Crystal record: Mg4HfN4 (P-43m)

This crystal was modelled from Mg4ZrN4 (P-43m; itself a randomly generated crystal) by replacing Zr by Hf.

Method
We optimised the atoms and lattice with plane-wave PBEsol in VASP, keeping the symmetry. We then ran G0W0@PBE (VASP) on the result. For comparison we relaxed it with the machine-learned potential PET-MAD-S 1.6 and TPSS (VASP).

Computing times, on virtual CPUs of a shared server
Method | k-points | One run
PBEsol (VASP) | 6×6×6 | 29 s on 1 CPU
TPSS (VASP) | 6×6×6 | 2.8 min on 1 CPU
HSEsol (VASP) | 3×3×3 | 2.6 min on 1 CPU
G0W0@PBE (VASP) | 3×3×3 | 4.1 min on 16 CPUs
PET-MAD-S 1.6 | n/a | under 1 s on 1 CPU
One run is the wall time to compute the 9-atom cell from scratch, at fixed geometry with those k-points, plus any analysis of its bands, orbitals and charges, which differs between methods.

The G0W0@PBE k-mesh misses a band edge, which was reached by a step of 0.21 eV along the PBEsol bands.

Structure
Cubic, P-43m (No. 215), with a = 4.885 Å
N 4e (0.248, 0.248, 0.248)
Mg 3d (0, 0, 1/2), 1a (0, 0, 0)
Hf 1b (1/2, 1/2, 1/2)

Hf has 4 N at 2.14 Å.

Properties
Property | Method and value
Band gap (eV) | PBEsol gives 2.35, G0W0@PBE gives 3.39, TPSS gives 2.31
Formation energy (eV/atom) | PBEsol gives −0.845, PET-MAD-S 1.6 gives −0.955
Volume per atom (Å³) | PBEsol gives 12.95, PET-MAD-S 1.6 gives 12.95, TPSS gives 13.17
Mean static permittivity | PBEsol gives 10.7
Bulk modulus (GPa) | PBEsol gives 137, PET-MAD-S 1.6 gives 132
Harmonic-mean electron mass (m_e) | PBEsol gives 0.376, TPSS gives 0.332
Harmonic-mean hole mass (m_e) | PBEsol gives 1.22, TPSS gives 1.20
Mean electronic permittivity | PBEsol gives 5.60
Shear modulus (GPa) | PBEsol gives 75, PET-MAD-S 1.6 gives 83
Debye temperature from elasticity (K) | PBEsol gives 562, PET-MAD-S 1.6 gives 590

In PBEsol the gap is indirect; the valence edge is mainly N p; the conduction edge is mainly N s and Mg s.

Stability
At 0 K, PBEsol finds no imaginary vibration at the zone centre.